Relaxed surfaces of V9O17 (P-1)

Miller indices refer to the conventional cell with roughly a = 5.6 Å, b = 7.1 Å, c = 14.7 Å, alpha = 96.3°, beta = 90.5°, gamma = 108.2°. A slab's termination, or an adsorbate's site, needn't be the most stable one. Unless it was free, the lattice is the bulk crystal's, which may come from another functional.

A (10-4) slab with O2H added as an adsorbate (1 H, 104 O and 54 V atoms, net moment 65 μB), relaxed in r2SCAN+U with the first 48 atoms held:
159
Lattice="6.9458 0 0 -0.9567 24.9627 0 0 0 23.8957" pbc="T T F"
O 5.307 3.987 5.952
O 6.576 6.715 6.069
O 4.069 1.241 6.191
O 1.893 23.525 6.363
O -0.036 11.034 6.482
O 0.662 20.86 6.642
O 3.169 9.965 6.822
O 5.302 15.57 6.791
O -0.47 18.101 6.787
V 5.848 5.234 6.923
O 4.535 12.717 6.93
O 4.095 6.218 7.022
O 5.423 8.782 7.04
O 1.905 7.238 7.084
V 5.068 10.764 7.065
O 2.889 3.51 7.193
O 0.728 4.517 7.168
V 3.532 0.139 7.281
O 6.463 1.823 7.329
V 1.465 10.698 7.321
O 1.684 0.818 7.438
V 4.733 2.795 7.374
V 0.039 7.76 7.394
V 3.658 8.062 7.356
V 2.412 5.38 7.508
V 1.335 22.436 7.486
O -0.501 23.112 7.63
O 4.265 24.115 7.574
V 1.208 2.695 7.685
V 5.695 16.923 7.722
V 0.092 19.704 7.713
O 5.198 20.443 7.724
O 2.827 15.084 7.771
O 4.078 17.81 7.799
O 3.01 21.448 7.796
V 6.93 0.013 7.905
V 4.573 14.104 7.854
O 1.828 18.778 7.915
V 1.198 14.051 8.058
V 4.74 22.299 8.096
O 0.831 9.308 8.234
O 1.835 12.264 8.198
V 2.285 16.946 8.175
V 3.542 19.643 8.229
O 5.257 4.039 8.417
O 0.44 16.05 8.353
O 6.501 6.721 8.582
O 6.336 13.645 8.664
O 4.076 1.447 8.717
O 5.059 10.87 8.898
O 1.825 23.69 8.919
O 3.71 8.149 9.07
O 2.462 5.479 9.237
O 0.502 20.902 9.229
O -0.683 18.342 9.314
O 1.223 2.814 9.411
O 4.936 15.657 9.378
O 6.916 0.106 9.627
O 3.887 13.267 9.703
O 4.772 22.334 9.811
O 1.586 14.228 10
O 2.673 16.867 10.002
O 3.619 19.661 9.957
V 5.682 12.311 10.06
V -0.22 15.186 10.063
V 4.401 9.628 10.229
O 2.616 10.419 10.204
O 0.418 11.449 10.271
V 2.14 12.272 10.35
V 3.344 15.069 10.321
O 6.112 8.762 10.449
V 4.09 1.532 10.481
V 3.108 6.897 10.483
O 1.362 7.713 10.498
O 4.838 6.054 10.642
V 1.85 23.837 10.646
O 3.612 3.415 10.719
V 1.854 4.22 10.657
O 0.097 5.026 10.69
V 0.901 9.587 10.666
O 2.347 0.744 10.832
V 0.596 1.537 10.835
O 5.809 2.384 10.763
V 6.572 6.914 10.857
V 0.612 21.153 10.933
O 3.591 24.659 10.858
V -0.592 18.365 10.99
O 2.325 21.967 11
V 5.323 4.228 11.085
O 0.137 23.004 11.111
V 2.979 18.258 11.238
V 5.27 23.744 11.168
O 0.084 16.566 11.311
O 1.171 19.213 11.309
V 4.027 21.163 11.296
O 6.088 13.782 11.353
O 4.932 11.098 11.508
O 5.814 20.158 11.613
O 3.738 8.354 11.702
O 2.483 5.636 11.923
O 4.759 17.77 11.93
O 3.437 15.091 12.001
O 1.242 2.958 12.096
O 2.249 12.53 12.067
O 6.932 0.298 12.274
O 0.939 9.76 12.387
O 4.61 22.547 12.466
O 6.607 7.064 12.627
O 3.356 19.791 12.66
O 4.153 1.664 12.779
O 5.351 4.295 12.841
O 2.309 17.395 12.961
O 1.938 24.05 12.994
V 6.161 13.79 13.083
V 0.472 16.486 13.135
O 0.929 21.192 13.115
V 4.968 11.135 13.224
V 1.558 19.364 13.253
V 3.737 8.458 13.421
O 0.929 14.656 13.396
O -0.25 11.992 13.517
O 5.624 15.625 13.512
O -0.073 18.35 13.527
V 5.124 19.333 13.451
V 2.509 5.769 13.641
O 4.507 12.993 13.59
V 2.669 13.738 13.599
V 4.011 16.515 13.584
O 3.267 10.323 13.691
V 1.308 3.073 13.816
O 5.447 9.323 13.753
V 1.436 11.016 13.817
O 2.043 7.647 13.899
V 1.224 22.764 13.895
V 0.058 0.4 13.98
V 3.688 0.687 14.002
O 4.211 6.63 13.99
O 0.816 4.944 14.125
V 5.984 5.788 14.057
V 0.2 8.357 14.062
O 1.828 1.193 14.235
O 2.992 3.938 14.161
O 6.573 2.248 14.315
O 4.281 24.606 14.337
V 4.822 3.243 14.448
O 5.168 20.702 14.379
O 3.227 15.339 14.523
O 4.402 17.866 14.516
O -0.32 23.503 14.464
V 4.644 22.663 14.575
O 2.101 12.586 14.674
O 0.882 9.938 14.952
O 2.434 22.477 14.972
O 6.627 7.299 15.213
O 4.102 1.758 15.293
O 5.343 4.452 15.436
O 4.686 22.503 16.388
O 5.993 22.353 16.956
H 5.758 21.963 17.81

A (10-4) slab (102 O and 54 V atoms, net moment 66 μB), relaxed in r2SCAN+U with the first 48 atoms held:
156
Lattice="6.9458 0 0 -0.9567 24.9627 0 0 0 23.8957" pbc="T T F"
O 5.307 3.987 5.952
O 6.576 6.715 6.069
O 4.069 1.241 6.191
O 1.893 23.525 6.363
O -0.036 11.034 6.482
O 0.662 20.86 6.642
O 3.169 9.965 6.822
O 5.302 15.57 6.791
O -0.47 18.101 6.787
V 5.848 5.234 6.923
O 4.535 12.717 6.93
O 4.095 6.218 7.022
O 5.423 8.782 7.04
O 1.905 7.238 7.084
V 5.068 10.764 7.065
O 2.889 3.51 7.193
O 0.728 4.517 7.168
V 3.532 0.139 7.281
O 6.463 1.823 7.329
V 1.465 10.698 7.321
O 1.684 0.818 7.438
V 4.733 2.795 7.374
V 0.039 7.76 7.394
V 3.658 8.062 7.356
V 2.412 5.38 7.508
V 1.335 22.436 7.486
O -0.501 23.112 7.63
O 4.265 24.115 7.574
V 1.208 2.695 7.685
V 5.695 16.923 7.722
V 0.092 19.704 7.713
O 5.198 20.443 7.724
O 2.827 15.084 7.771
O 4.078 17.81 7.799
O 3.01 21.448 7.796
V 6.93 0.013 7.905
V 4.573 14.104 7.854
O 1.828 18.778 7.915
V 1.198 14.051 8.058
V 4.74 22.299 8.096
O 0.831 9.308 8.234
O 1.835 12.264 8.198
V 2.285 16.946 8.175
V 3.542 19.643 8.229
O 5.257 4.039 8.417
O 0.44 16.05 8.353
O 6.501 6.721 8.582
O 6.336 13.645 8.664
O 4.075 1.446 8.72
O 5.058 10.871 8.897
O 1.83 23.692 8.915
O 3.709 8.149 9.069
O 2.46 5.477 9.237
O 0.513 20.916 9.224
O -0.681 18.351 9.316
O 1.222 2.809 9.413
O 4.936 15.66 9.377
O 6.918 0.111 9.629
O 3.887 13.269 9.703
O 4.772 22.336 9.809
O 1.585 14.23 10
O 2.674 16.871 10.004
O 3.619 19.656 9.958
V 5.681 12.313 10.06
V -0.22 15.191 10.066
V 4.399 9.629 10.228
O 2.615 10.42 10.205
O 0.417 11.45 10.271
V 2.139 12.274 10.35
V 3.344 15.072 10.323
O 6.11 8.762 10.448
V 4.088 1.531 10.486
V 3.106 6.897 10.483
O 1.362 7.713 10.496
O 4.837 6.053 10.642
V 1.852 23.833 10.641
O 3.61 3.413 10.721
V 1.852 4.218 10.659
O 0.096 5.023 10.691
V 0.899 9.588 10.666
O 2.346 0.738 10.843
V 0.597 1.536 10.847
O 5.808 2.38 10.772
V 6.57 6.914 10.854
V 0.61 21.154 10.927
O 3.588 24.659 10.865
V -0.593 18.378 10.995
O 2.328 21.971 11.016
V 5.322 4.227 11.088
O 0.141 23.006 11.101
V 5.284 23.764 11.142
V 2.979 18.259 11.247
O 0.079 16.575 11.312
O 1.171 19.222 11.316
V 4.028 21.145 11.273
O 6.087 13.785 11.354
O 4.931 11.1 11.507
O 5.829 20.184 11.605
O 3.736 8.354 11.7
O 2.481 5.636 11.924
O 4.765 17.794 11.945
O 3.435 15.095 12.001
O 1.243 2.955 12.104
O 2.246 12.531 12.066
O 6.934 0.287 12.293
O 0.936 9.759 12.387
O 4.627 22.556 12.433
O 6.606 7.064 12.624
O 3.353 19.802 12.659
O 4.149 1.664 12.793
O 5.348 4.295 12.845
O 2.31 17.4 12.963
O 1.924 24.041 13.043
V 6.157 13.795 13.084
V 0.465 16.492 13.139
V 4.966 11.138 13.223
O 0.939 21.211 13.154
V 1.561 19.369 13.259
V 3.735 8.461 13.42
O 0.926 14.659 13.395
O -0.253 11.994 13.517
O 5.62 15.626 13.517
O -0.064 18.354 13.547
V 5.118 19.331 13.471
V 2.507 5.771 13.642
O 4.503 12.995 13.589
V 2.664 13.739 13.601
V 4.004 16.514 13.6
O 3.265 10.324 13.689
V 1.306 3.073 13.825
O 5.445 9.325 13.752
V 1.432 11.018 13.817
O 2.041 7.648 13.898
V 0.048 0.401 14.001
V 3.688 0.695 14.026
O 4.21 6.632 13.99
V 1.232 22.759 13.954
O 0.814 4.944 14.127
V 5.983 5.792 14.054
V 0.199 8.359 14.06
O 2.99 3.942 14.167
O 1.819 1.193 14.264
O 6.567 2.248 14.321
O 5.113 20.745 14.419
V 4.609 22.613 14.381
O 4.267 24.613 14.374
V 4.817 3.252 14.456
O 3.219 15.332 14.531
O 4.391 17.856 14.537
O -0.33 23.47 14.539
O 2.096 12.585 14.674
O 0.879 9.938 14.952
O 2.488 22.468 15.01
O 6.626 7.301 15.21
O 4.1 1.778 15.313
O 5.343 4.458 15.443
